Relaxed surfaces of Al3Ti2Co5 (R-3m)

Miller indices refer to the conventional cell with roughly a = 4.1 Å, c = 25.1 Å. A slab's termination, or an adsorbate's site, needn't be the most stable one. Unless it was free, the lattice is the bulk crystal's, which may come from another functional.

A (1 0 -1 10) slab (24 Al, 40 Co and 16 Ti atoms), relaxed in RPBE:
80
Lattice="8.2416 0 0 0 14.7489 0 0 0 20.9306" pbc="T T F"
Al 2.316 8.878 7.235
Al 6.437 8.878 7.235
Al 2.316 0.09 7.293
Al 6.436 0.09 7.293
Al 2.316 2.988 7.294
Al 6.437 2.988 7.294
Ti 2.316 5.909 7.347
Ti 6.436 5.909 7.347
Ti 2.315 11.86 7.34
Ti 6.436 11.86 7.34
Co 0.255 1.548 7.517
Co 4.376 1.548 7.517
Co 0.256 4.396 7.544
Co 4.377 4.396 7.544
Co 0.255 7.449 7.484
Co 4.376 7.449 7.484
Co 0.255 10.308 7.484
Co 4.376 10.308 7.484
Co 0.255 13.386 7.504
Co 4.376 13.386 7.504
Ti 0.253 0.069 9.408
Ti 4.374 0.069 9.408
Co 2.314 4.489 9.44
Co 6.434 4.489 9.44
Al 0.253 5.925 9.443
Al 4.374 5.925 9.443
Co 2.314 7.386 9.4
Co 6.435 7.386 9.4
Ti 0.253 8.882 9.378
Ti 4.374 8.882 9.378
Co 2.314 10.375 9.391
Co 6.435 10.375 9.391
Al 0.253 11.84 9.43
Al 4.374 11.84 9.43
Co 2.314 13.299 9.409
Co 6.434 13.299 9.409
Co 2.313 1.551 9.463
Co 6.434 1.551 9.463
Al 0.253 3 9.494
Al 4.373 3 9.494
Al 2.312 8.881 11.437
Al 6.433 8.881 11.437
Al 2.311 0.041 11.501
Al 6.432 0.041 11.501
Co 0.251 1.506 11.539
Co 4.371 1.506 11.539
Co 0.251 4.495 11.53
Co 4.371 4.495 11.53
Al 2.311 5.956 11.488
Al 6.432 5.956 11.488
Co 0.251 7.392 11.491
Co 4.372 7.392 11.491
Co 0.251 10.33 11.468
Co 4.372 10.33 11.468
Ti 2.312 11.812 11.523
Ti 6.432 11.812 11.523
Co 0.251 13.331 11.521
Co 4.372 13.331 11.521
Ti 2.311 2.999 11.553
Ti 6.432 2.999 11.553
Co 2.309 1.573 13.447
Co 6.43 1.573 13.447
Co 2.309 4.432 13.447
Co 6.43 4.432 13.447
Co 2.309 7.485 13.387
Co 6.429 7.485 13.387
Co 2.309 10.333 13.413
Co 6.43 10.333 13.413
Co 2.309 13.244 13.427
Co 6.43 13.244 13.427
Ti 0.249 0.021 13.59
Ti 4.37 0.021 13.59
Ti 0.249 5.972 13.583
Ti 4.37 5.972 13.583
Al 0.248 8.893 13.637
Al 4.369 8.893 13.637
Al 0.249 11.792 13.638
Al 4.37 11.792 13.638
Al 0.249 3.003 13.696
Al 4.369 3.003 13.696

A (1 0 -1 10) slab with H added as an adsorbate (24 Al, 40 Co, 1 H and 16 Ti atoms, net moment 1.3 μB), relaxed in RPBE with the first 40 atoms held:
81
Lattice="8.2416 0 0 0 14.7489 0 0 0 20.9306" pbc="T T F"
Al 2.315 0.088 6.041
Al 6.436 0.088 6.041
Al 2.315 2.988 6.041
Al 6.436 2.988 6.041
Al 2.315 8.877 5.983
Al 6.435 8.877 5.983
Ti 2.315 5.909 6.099
Ti 6.436 5.909 6.099
Ti 2.316 11.858 6.094
Ti 6.437 11.858 6.094
Co 0.254 7.448 6.235
Co 4.375 7.448 6.235
Co 0.254 10.307 6.234
Co 4.375 10.307 6.234
Co 0.255 1.547 6.267
Co 4.376 1.547 6.267
Co 0.254 4.396 6.291
Co 4.375 4.396 6.291
Co 0.254 13.384 6.256
Co 4.375 13.384 6.256
Ti 0.253 8.882 8.129
Ti 4.374 8.882 8.129
Co 2.314 10.375 8.141
Co 6.435 10.375 8.141
Ti 0.253 0.07 8.159
Ti 4.374 0.07 8.159
Co 2.314 1.551 8.211
Co 6.435 1.551 8.211
Al 0.253 3.001 8.245
Al 4.374 3.001 8.245
Co 2.314 4.489 8.187
Co 6.434 4.489 8.187
Al 0.253 5.925 8.194
Al 4.374 5.925 8.194
Co 2.314 7.384 8.151
Co 6.434 7.384 8.151
Al 0.253 11.839 8.182
Al 4.374 11.839 8.182
Co 2.314 13.299 8.16
Co 6.435 13.299 8.16
Al 6.432 0.042 10.247
Al 2.312 5.959 10.223
Al 6.432 5.953 10.234
Co 0.251 7.393 10.244
Co 4.373 7.393 10.243
Al 2.312 8.868 10.206
Al 6.433 8.885 10.18
Co 0.255 10.333 10.218
Co 4.369 10.333 10.218
Al 2.313 0.041 10.25
Co 0.253 1.506 10.289
Co 4.371 1.506 10.288
Ti 2.312 2.998 10.3
Ti 6.433 2.998 10.295
Co 0.258 4.497 10.283
Co 4.366 4.497 10.283
Ti 2.312 11.814 10.269
Ti 6.433 11.811 10.272
Co 0.251 13.332 10.271
Co 4.373 13.332 10.268
Co 6.431 7.494 12.135
Co 2.311 1.579 12.2
Co 6.432 1.586 12.194
Co 6.432 4.422 12.194
Co 2.311 4.486 12.225
Co 2.312 7.432 12.183
Co 2.309 10.324 12.179
Co 6.433 10.321 12.17
Co 2.312 13.25 12.181
Co 6.432 13.251 12.174
Ti 0.244 0.031 12.331
Ti 4.377 0.03 12.335
Ti 0.212 5.971 12.344
Ti 4.411 5.971 12.343
Al 0.262 3.016 12.442
Al 4.36 3.016 12.442
Al 0.263 8.877 12.38
Al 4.358 8.881 12.382
Al 0.246 11.796 12.374
Al 4.376 11.795 12.379
H 2.311 6.005 13.151

A (1 0 -1 10) slab with H added as an adsorbate (24 Al, 40 Co, 1 H and 16 Ti atoms, net moment 0.5 μB), relaxed in RPBE with the first 40 atoms held:
81
Lattice="8.2416 0 0 0 14.7489 0 0 0 20.9306" pbc="T T F"
Al 2.315 0.088 6.041
Al 6.436 0.088 6.041
Al 2.315 2.988 6.041
Al 6.436 2.988 6.041
Al 2.315 8.877 5.983
Al 6.435 8.877 5.983
Ti 2.315 5.909 6.099
Ti 6.436 5.909 6.099
Ti 2.316 11.858 6.094
Ti 6.437 11.858 6.094
Co 0.254 7.448 6.235
Co 4.375 7.448 6.235
Co 0.254 10.307 6.234
Co 4.375 10.307 6.234
Co 0.255 1.547 6.267
Co 4.376 1.547 6.267
Co 0.254 4.396 6.291
Co 4.375 4.396 6.291
Co 0.254 13.384 6.256
Co 4.375 13.384 6.256
Ti 0.253 8.882 8.129
Ti 4.374 8.882 8.129
Co 2.314 10.375 8.141
Co 6.435 10.375 8.141
Ti 0.253 0.07 8.159
Ti 4.374 0.07 8.159
Co 2.314 1.551 8.211
Co 6.435 1.551 8.211
Al 0.253 3.001 8.245
Al 4.374 3.001 8.245
Co 2.314 4.489 8.187
Co 6.434 4.489 8.187
Al 0.253 5.925 8.194
Al 4.374 5.925 8.194
Co 2.314 7.384 8.151
Co 6.434 7.384 8.151
Al 0.253 11.839 8.182
Al 4.374 11.839 8.182
Co 2.314 13.299 8.16
Co 6.435 13.299 8.16
Al 2.31 0.041 10.247
Al 6.43 0.042 10.247
Al 6.432 5.945 10.233
Al 2.317 5.952 10.234
Co 0.255 7.385 10.24
Co 4.39 7.395 10.249
Al 2.316 8.882 10.177
Al 6.435 8.876 10.212
Co 0.248 10.334 10.215
Co 4.371 10.335 10.221
Co 0.25 1.503 10.288
Co 4.369 1.504 10.288
Ti 2.31 2.996 10.297
Ti 6.432 3.001 10.305
Co 0.253 4.501 10.284
Co 4.368 4.493 10.283
Ti 2.312 11.814 10.274
Ti 6.429 11.819 10.267
Co 0.251 13.332 10.269
Co 4.368 13.332 10.267
Co 2.296 7.492 12.126
Co 2.306 1.573 12.199
Co 6.428 1.57 12.198
Co 2.312 4.42 12.199
Co 6.416 4.419 12.199
Co 6.396 7.405 12.176
Co 2.301 10.308 12.174
Co 6.423 10.379 12.176
Co 6.427 13.249 12.176
Co 2.301 13.258 12.181
Ti 0.24 0.027 12.334
Ti 4.373 0.025 12.338
Ti 0.271 5.973 12.342
Ti 4.339 5.964 12.342
Al 0.223 8.875 12.338
Al 0.245 3.005 12.446
Al 4.368 2.992 12.449
Al 4.376 8.876 12.365
Al 0.255 11.804 12.384
Al 4.352 11.808 12.382
H 7.228 7.16 13.485

A (1 0 -1 10) slab with H added as an adsorbate (24 Al, 40 Co, 1 H and 16 Ti atoms, net moment 0.5 μB), relaxed in RPBE with the first 40 atoms held:
81
Lattice="8.2416 0 0 0 14.7489 0 0 0 20.9306" pbc="T T F"
Al 2.315 0.088 6.041
Al 6.436 0.088 6.041
Al 2.315 2.988 6.041
Al 6.436 2.988 6.041
Al 2.315 8.877 5.983
Al 6.435 8.877 5.983
Ti 2.315 5.909 6.099
Ti 6.436 5.909 6.099
Ti 2.316 11.858 6.094
Ti 6.437 11.858 6.094
Co 0.254 7.448 6.235
Co 4.375 7.448 6.235
Co 0.254 10.307 6.234
Co 4.375 10.307 6.234
Co 0.255 1.547 6.267
Co 4.376 1.547 6.267
Co 0.254 4.396 6.291
Co 4.375 4.396 6.291
Co 0.254 13.384 6.256
Co 4.375 13.384 6.256
Ti 0.253 8.882 8.129
Ti 4.374 8.882 8.129
Co 2.314 10.375 8.141
Co 6.435 10.375 8.141
Ti 0.253 0.07 8.159
Ti 4.374 0.07 8.159
Co 2.314 1.551 8.211
Co 6.435 1.551 8.211
Al 0.253 3.001 8.245
Al 4.374 3.001 8.245
Co 2.314 4.489 8.187
Co 6.434 4.489 8.187
Al 0.253 5.925 8.194
Al 4.374 5.925 8.194
Co 2.314 7.384 8.151
Co 6.434 7.384 8.151
Al 0.253 11.839 8.182
Al 4.374 11.839 8.182
Co 2.314 13.299 8.16
Co 6.435 13.299 8.16
Al 2.311 0.04 10.248
Al 2.313 5.952 10.23
Al 6.433 5.963 10.248
Co 0.248 7.393 10.247
Co 4.376 7.392 10.249
Al 2.314 8.881 10.184
Al 6.432 8.879 10.166
Co 0.244 10.327 10.221
Co 4.379 10.329 10.223
Al 6.433 0.042 10.252
Co 0.252 1.506 10.288
Co 4.372 1.505 10.29
Ti 2.312 2.998 10.297
Ti 6.433 3.001 10.301
Co 0.248 4.501 10.283
Co 4.375 4.499 10.284
Ti 2.312 11.817 10.267
Ti 6.432 11.816 10.271
Co 0.248 13.33 10.27
Co 4.375 13.33 10.273
Co 2.304 7.466 12.133
Co 2.311 1.577 12.195
Co 6.432 1.58 12.197
Co 2.311 4.432 12.194
Co 6.431 4.436 12.207
Co 6.422 7.551 12.168
Co 2.305 10.347 12.163
Co 6.423 10.269 12.187
Co 2.31 13.245 12.178
Co 6.431 13.246 12.189
Ti 0.254 0.033 12.336
Ti 4.366 0.032 12.334
Ti 0.261 5.957 12.33
Ti 4.367 5.965 12.333
Al 0.252 3.004 12.45
Al 0.304 8.892 12.354
Al 4.314 8.891 12.364
Al 0.243 11.789 12.381
Al 4.375 11.786 12.38
Al 4.37 3.003 12.45
H 6.698 8.858 13.191

A (1 0 -1 10) slab with N added as an adsorbate (24 Al, 40 Co, 1 N and 16 Ti atoms, net moment 0.1 μB), relaxed in RPBE with the first 40 atoms held:
81
Lattice="8.2416 0 0 0 14.7489 0 0 0 20.9306" pbc="T T F"
Al 2.315 0.088 6.041
Al 6.436 0.088 6.041
Al 2.315 2.988 6.041
Al 6.436 2.988 6.041
Al 2.315 8.877 5.983
Al 6.435 8.877 5.983
Ti 2.315 5.909 6.099
Ti 6.436 5.909 6.099
Ti 2.316 11.858 6.094
Ti 6.437 11.858 6.094
Co 0.254 7.448 6.235
Co 4.375 7.448 6.235
Co 0.254 10.307 6.234
Co 4.375 10.307 6.234
Co 0.255 1.547 6.267
Co 4.376 1.547 6.267
Co 0.254 4.396 6.291
Co 4.375 4.396 6.291
Co 0.254 13.384 6.256
Co 4.375 13.384 6.256
Ti 0.253 8.882 8.129
Ti 4.374 8.882 8.129
Co 2.314 10.375 8.141
Co 6.435 10.375 8.141
Ti 0.253 0.07 8.159
Ti 4.374 0.07 8.159
Co 2.314 1.551 8.211
Co 6.435 1.551 8.211
Al 0.253 3.001 8.245
Al 4.374 3.001 8.245
Co 2.314 4.489 8.187
Co 6.434 4.489 8.187
Al 0.253 5.925 8.194
Al 4.374 5.925 8.194
Co 2.314 7.384 8.151
Co 6.434 7.384 8.151
Al 0.253 11.839 8.182
Al 4.374 11.839 8.182
Co 2.314 13.299 8.16
Co 6.435 13.299 8.16
Al 2.312 5.972 10.226
Al 6.433 5.963 10.229
Co 0.247 7.396 10.233
Co 4.377 7.397 10.233
Al 2.312 8.866 10.178
Al 6.433 8.876 10.178
Co 0.248 10.312 10.206
Co 4.376 10.312 10.208
Al 2.311 0.043 10.265
Al 6.433 0.04 10.281
Co 0.265 1.514 10.318
Co 4.359 1.512 10.318
Ti 2.312 3.04 10.281
Ti 6.433 3.002 10.301
Co 0.248 4.514 10.268
Co 4.376 4.515 10.269
Ti 2.311 11.776 10.251
Ti 6.433 11.812 10.274
Co 0.267 13.324 10.299
Co 4.355 13.325 10.302
Co 2.312 7.48 12.135
Co 6.432 7.487 12.135
Co 6.432 1.592 12.227
Co 2.312 4.494 12.184
Co 6.434 4.461 12.184
Co 2.31 10.275 12.165
Co 6.433 10.308 12.162
Co 2.314 13.043 12.234
Co 6.432 13.232 12.211
Co 2.313 1.781 12.261
Ti 0.257 5.993 12.33
Ti 4.366 5.995 12.329
Ti 0.283 0.033 12.384
Ti 4.34 0.034 12.382
Al 0.232 3.057 12.429
Al 4.391 3.061 12.428
Al 0.248 8.876 12.383
Al 4.374 8.88 12.387
Al 0.236 11.747 12.367
Al 4.387 11.743 12.37
N 2.311 0.027 12.799
